Relaxed surfaces of Zn7Ag6 (I4/mmm)

Miller indices refer to the conventional cell with roughly a = 3.1 Å, c = 40.8 Å. A slab's termination, or an adsorbate's site, needn't be the most stable one. Unless it was free, the lattice is the bulk crystal's, which may come from another functional.

A (110) slab (30 Ag and 35 Zn atoms), relaxed in r2SCAN:
65
Lattice="4.4736 0 0 -2.2368 19.9744 0 0 0 23.3472" pbc="T T F"
Zn 0 9.311 6.988
Zn 2.237 10.663 6.988
Zn 0.002 6.193 7.102
Ag 2.238 7.752 7.122
Ag -0.001 12.222 7.122
Zn 2.235 13.781 7.102
Zn 0 0 7.202
Ag 2.237 1.567 7.233
Zn 0.001 3.139 7.187
Ag 2.237 4.673 7.189
Ag -0.001 15.302 7.189
Zn 2.236 16.836 7.187
Ag -0.001 18.408 7.233
Zn 2.237 0 9.427
Zn 2.237 3.146 9.415
Zn 2.239 6.252 9.388
Ag 0.003 7.805 9.373
Zn 2.239 9.306 9.362
Zn -0.002 10.669 9.362
Ag 2.233 12.17 9.373
Zn -0.003 13.722 9.388
Zn 0 16.829 9.415
Ag 0 1.575 9.492
Ag 0 4.718 9.496
Ag 2.236 15.257 9.496
Ag 2.237 18.399 9.492
Zn 0 0 11.674
Ag 2.236 1.574 11.674
Zn -0.001 3.144 11.674
Ag 2.234 4.714 11.674
Zn -0.004 6.303 11.674
Ag 2.231 7.798 11.674
Zn -0.002 9.298 11.674
Zn 2.239 10.676 11.674
Ag 0.006 12.177 11.674
Zn 2.241 13.672 11.674
Ag 0.003 15.26 11.674
Zn 2.238 16.83 11.674
Ag 0.001 18.4 11.674
Zn 2.237 0 13.92
Ag 0 1.575 13.855
Zn 2.237 3.146 13.933
Ag 0 4.718 13.851
Ag 2.236 15.257 13.851
Zn 0 16.829 13.933
Ag 2.237 18.399 13.855
Zn 2.239 6.252 13.959
Ag 0.003 7.805 13.974
Zn 2.239 9.306 13.985
Zn -0.002 10.669 13.985
Ag 2.233 12.17 13.974
Zn -0.003 13.722 13.959
Zn 0 0 16.146
Ag 2.237 1.567 16.114
Ag -0.001 18.408 16.114
Zn 0.001 3.139 16.16
Ag 2.237 4.673 16.158
Zn 0.002 6.193 16.245
Ag 2.238 7.752 16.225
Ag -0.001 12.222 16.225
Zn 2.235 13.781 16.245
Ag -0.001 15.302 16.158
Zn 2.236 16.836 16.16
Zn 0 9.311 16.359
Zn 2.237 10.663 16.359

A (1 0 13) slab (30 Ag and 35 Zn atoms), relaxed in r2SCAN:
65
Lattice="3.1633 0 0 -1.5817 28.6662 0 0 0 23.2979" pbc="T T F"
Zn 1.581 10.24 7.123
Ag 0 12.461 7.111
Ag -0.001 16.858 7.131
Zn 1.581 1.393 7.204
Ag 0 3.609 7.207
Zn 1.582 5.827 7.177
Ag 0 8.039 7.184
Zn 1.581 14.666 7.243
Zn -0.001 21.169 7.238
Ag 1.582 23.395 7.233
Zn 0 25.619 7.239
Ag 1.581 27.84 7.22
Zn 1.58 19.091 7.293
Zn 1.581 12.548 9.267
Zn 1.582 16.97 9.294
Zn 1.582 3.642 9.397
Zn 1.582 8.085 9.384
Ag 0 10.305 9.406
Zn 0 23.451 9.419
Zn 0 27.871 9.41
Ag 0 1.423 9.489
Ag 0 5.866 9.459
Zn 0 19.054 9.539
Ag 1.581 25.66 9.522
Ag -0.001 14.765 9.589
Ag 1.581 21.242 9.553
Ag 0 12.512 11.501
Zn 0 16.842 11.453
Zn 1.582 1.439 11.649
Ag 0 3.655 11.641
Zn 1.582 5.872 11.615
Ag 0.001 8.091 11.633
Zn 1.582 10.296 11.573
Zn 0 21.248 11.725
Ag 1.581 23.453 11.665
Zn 0 25.672 11.683
Ag 1.582 27.889 11.657
Zn 1.582 14.702 11.845
Ag 1.582 19.032 11.797
Ag 0.001 10.302 13.745
Ag 1.582 16.779 13.709
Ag 0 1.455 13.808
Ag 0 5.884 13.775
Zn 1.582 12.49 13.759
Ag 1.581 25.678 13.839
Zn 1.582 3.673 13.888
Zn 1.582 8.093 13.879
Ag 1.582 21.239 13.892
Zn 0 23.459 13.914
Zn 0 27.902 13.901
Zn 0 14.574 14.004
Zn 0 18.996 14.03
Zn 0.002 12.453 16.005
Zn 1.582 1.485 16.094
Ag 0 3.704 16.078
Zn 1.581 5.925 16.059
Ag 0 8.149 16.065
Zn 1.582 10.375 16.06
Zn 0 16.878 16.055
Ag 1.582 23.505 16.114
Zn 0 25.717 16.121
Ag 1.582 27.935 16.091
Ag 1.583 14.686 16.167
Ag 1.582 19.083 16.187
Zn 0 21.304 16.175

A (112) slab (30 Ag and 35 Zn atoms), relaxed in r2SCAN with the first 23 atoms held:
65
Lattice="4.4736 0 0 0 20.0993 0 0 0 25.3423" pbc="T T F"
Ag 2.237 11.915 10.785
Zn 0 13.465 10.959
Ag 2.237 14.988 11.129
Zn 0 16.521 11.301
Ag 2.237 18.064 11.474
Zn 0 19.601 11.646
Ag 2.237 1.04 11.818
Zn 0 2.583 11.991
Ag 2.237 4.115 12.162
Zn 0 5.639 12.333
Ag 2.237 7.188 12.507
Zn 0 8.72 12.678
Zn 2.237 10.135 12.836
Ag 0 11.666 13.008
Zn 2.237 13.216 13.182
Ag 0 14.74 13.352
Zn 2.237 16.272 13.524
Ag 0 17.815 13.697
Zn 2.237 19.353 13.869
Ag 0 0.791 14.041
Zn 2.237 2.334 14.214
Ag 0 3.866 14.385
Zn 2.237 5.39 14.556
Zn 0 0.246 7.399
Ag 2.237 1.691 7.457
Zn 0 3.172 7.538
Ag 2.237 4.693 7.747
Zn 0 6.22 7.803
Ag 2.237 7.737 8.034
Zn 0 9.295 8.084
Zn 2.237 19.209 8.162
Zn 2.237 10.641 8.263
Ag 0 12.168 8.545
Zn 2.237 13.711 8.647
Ag 0 15.173 8.907
Zn 2.237 16.695 8.973
Ag 0 18.222 9.224
Ag 0 1.3 9.754
Zn 2.237 2.879 9.796
Ag 0 4.439 9.964
Zn 2.237 5.97 10.099
Ag 0 7.514 10.273
Zn 2.237 9.011 10.431
Zn 0 10.39 10.586
Ag 0 6.952 14.753
Zn 2.237 8.46 14.95
Zn 0 9.832 15.082
Ag 2.237 11.333 15.255
Zn 0 12.875 15.413
Ag 2.237 14.41 15.509
Zn 0 15.973 15.632
Ag 2.237 17.683 16.068
Zn 0 19.228 16.243
Ag 2.237 0.628 16.281
Zn 0 2.107 16.539
Ag 2.237 3.642 16.626
Zn 0 5.143 16.902
Ag 2.237 6.658 16.984
Zn 0 8.199 17.275
Zn 2.237 9.534 17.454
Ag 0 11.075 17.498
Zn 2.237 12.583 17.72
Ag 0 14.086 17.775
Ag 0 17.051 17.908
Zn 2.237 15.541 17.952

A (2 1 13) slab (54 Ag and 63 Zn atoms), relaxed in r2SCAN with the first 39 atoms held:
117
Lattice="7.0734 0 0 -0.7073 21.9894 0 0 0 24.7277" pbc="T T F"
Zn 4.244 0.898 11.091
Ag 6.366 2.587 11.092
Zn 1.415 4.283 11.09
Ag 3.537 5.989 11.083
Zn 5.659 7.691 11.079
Ag 0.707 9.392 11.074
Zn 2.829 11.098 11.068
Ag 4.951 12.794 11.065
Zn 0 14.483 11.067
Ag 2.122 16.195 11.057
Zn 4.244 17.891 11.055
Zn 6.366 19.48 11.102
Ag 1.415 21.175 11.101
Ag 6.366 16.787 12.342
Zn 1.415 18.482 12.34
Zn 1.415 1.49 12.376
Ag 3.537 3.178 12.377
Zn 5.659 4.875 12.375
Ag 0.707 6.581 12.368
Zn 2.829 8.282 12.364
Ag 4.951 9.983 12.359
Zn 0 11.689 12.353
Ag 2.122 13.386 12.35
Zn 4.244 15.074 12.352
Zn 3.537 20.071 12.388
Ag 5.659 21.767 12.386
Zn 0 8.874 13.649
Ag 2.122 10.575 13.645
Zn 4.244 12.281 13.638
Ag 6.366 13.977 13.635
Zn 1.415 15.666 13.637
Ag 3.537 17.378 13.627
Zn 5.659 19.074 13.625
Ag 3.537 0.369 13.671
Zn 5.659 2.081 13.661
Ag 0.707 3.77 13.662
Zn 2.829 5.466 13.66
Ag 4.951 7.173 13.653
Zn 0.707 20.663 13.673
Ag 0.93 0.892 7.441
Ag 5.093 4.404 7.428
Ag 2.344 7.699 7.414
Ag 6.514 11.199 7.401
Ag 3.756 14.487 7.436
Zn 5.476 18.718 7.432
Ag 2.967 19.603 7.421
Zn 3.021 2.617 7.523
Zn 0.167 6.044 7.519
Zn 4.44 9.415 7.49
Zn 1.919 10.277 7.547
Zn 1.582 12.856 7.513
Zn 5.882 16.232 7.482
Zn 0.884 17.856 7.457
Zn 5.106 21.255 7.524
Zn 0.498 3.473 7.6
Zn 3.38 17.056 7.814
Zn 6.172 13.704 8.134
Zn 3.324 0.096 8.245
Zn 4.751 6.903 8.175
Ag -0.196 8.572 8.235
Ag 5.458 1.777 8.256
Ag 1.204 15.387 8.298
Ag 2.514 5.079 8.41
Ag 3.932 11.863 8.385
Ag 0.377 20.259 8.439
Zn 4.15 3.536 9.846
Zn 1.278 6.998 9.841
Zn 5.571 10.333 9.825
Zn 2.706 13.782 9.834
Zn -0.192 17.292 9.802
Zn 2.054 18.669 9.817
Zn 6.916 0.196 9.856
Ag 1.943 1.929 9.904
Ag 6.239 5.291 9.91
Ag 3.363 8.748 9.885
Ag 0.576 12.089 9.885
Ag 4.826 15.546 9.869
Ag 4.114 20.434 9.908
Ag 5.082 4.475 14.843
Ag 2.295 7.816 14.843
Ag 6.493 11.273 14.818
Ag 3.716 14.635 14.824
Ag 0.837 18.12 14.82
Ag 0.833 1.018 14.859
Zn 2.952 2.782 14.893
Zn 0.088 6.231 14.903
Zn 4.381 9.566 14.887
Zn 1.509 13.028 14.881
Zn 5.816 16.369 14.872
Zn 2.897 19.885 14.911
Zn 5.144 21.262 14.926
Ag 1.727 4.701 16.343
Ag 3.144 11.485 16.318
Ag 4.574 18.295 16.288
Ag 4.455 1.177 16.43
Ag 5.855 7.992 16.492
Ag 0.2 14.787 16.471
Zn 2.335 16.468 16.483
Zn 6.56 2.86 16.593
Zn 0.908 9.661 16.552
Zn 1.571 21.498 16.914
Zn 5.16 13.091 17.127
Zn 6.85 0.332 17.245
Zn 4.076 3.708 17.215
Zn 3.74 6.287 17.181
Zn 1.219 7.149 17.237
Zn 5.492 10.52 17.209
Zn 2.638 13.947 17.204
Zn -0.155 17.299 17.204
Ag 1.903 2.078 17.292
Ag 6.218 5.365 17.327
Ag 3.315 8.865 17.314
Ag 0.566 12.16 17.3
Ag 4.729 15.672 17.287
Ag 1.985 18.951 17.307
Zn -0.525 19.835 17.296
Zn 4.067 20.698 17.271
